Relaxed point defects in Ba5Sb2O2 (P4/mmm)

Each is one defect in a periodic cell, named by the atoms that it adds and removes. Nearby atoms may have rearranged, and its site needn't be the most stable one. Unless it was free, the lattice is the bulk crystal's, which may come from another functional.

One Ba vacancy (Ba39O16Sb16), relaxed in r2SCAN+rVV10:
71
Lattice="0 10.6682 -10.475 10.6682 0 -10.475 0 -10.6682 -10.475" pbc="T T T"
Ba 8.283 0.169 -28.399
Sb 8.014 -2.638 -26.2
Sb 7.911 2.667 -26.08
Ba 7.953 0.005 -23.837
O 5.302 -0.021 -23.475
Sb 8.011 -2.618 -20.99
Sb 8.011 7.952 -20.99
Ba 5.458 -5.294 -20.916
Ba 5.21 -0.04 -20.916
Sb 7.936 2.667 -20.949
O 0 -0.37 -18.453
O 5.307 -5.346 -18.405
O 5.361 0.012 -18.405
O 5.361 5.322 -18.405
Ba 5.397 -8.001 -17.979
Ba 2.721 -5.358 -18.044
Ba 0 -2.839 -18.03
Ba 5.334 -2.667 -17.966
Ba 7.947 0.024 -18.044
Ba 5.272 2.667 -17.979
Ba 7.947 5.31 -18.044
Ba 5.334 8.001 -17.966
Ba 8.283 -5.503 -17.924
Ba 2.385 0.169 -17.924
Ba 2.385 5.166 -17.924
Sb 2.689 -8.001 -15.716
Sb 8.014 -2.696 -15.725
Sb 2.654 -2.638 -15.725
Sb 7.979 2.667 -15.716
Sb 2.654 7.972 -15.725
Sb 2.757 2.667 -15.605
Ba 0 2.667 -13.63
Ba 2.645 -5.309 -13.468
Ba 8.023 -0.025 -13.468
Ba 8.023 5.359 -13.468
Ba 7.953 -5.339 -13.362
Ba 5.334 -2.667 -13.442
Ba 0 -2.617 -13.402
Ba 2.715 0.005 -13.362
Ba 2.715 5.329 -13.362
Ba 5.334 8.001 -13.442
Ba 5.287 -8.001 -13.35
Ba 5.382 2.667 -13.35
O 0 -5.329 -13.007
O 5.302 -5.314 -13
O 0 0.027 -13.045
O 5.366 -0.021 -13
O 0 5.308 -13.045
O 5.366 5.355 -13
Sb 2.7 -8.001 -10.59
Sb 7.968 2.667 -10.59
Ba 0 -10.56 -10.451
Ba 0 -5.442 -10.451
Sb 2.657 -2.618 -10.515
Ba 0 0.124 -10.507
Sb 2.732 2.667 -10.474
Ba 0 5.21 -10.507
Sb 2.657 7.952 -10.515
Ba 5.21 -5.294 -10.441
Ba 5.458 -0.04 -10.441
O 0 -4.964 -7.978
O 0 0.116 -7.986
O 0 5.218 -7.986
O 5.307 0.012 -7.93
Ba 0 -2.495 -7.555
Ba 2.721 0.024 -7.569
Ba 0 2.667 -7.453
Ba 2.645 -0.025 -2.993
Ba 0 2.667 -2.972
Ba 0 -2.717 -2.927
O 0 -0.005 -2.532
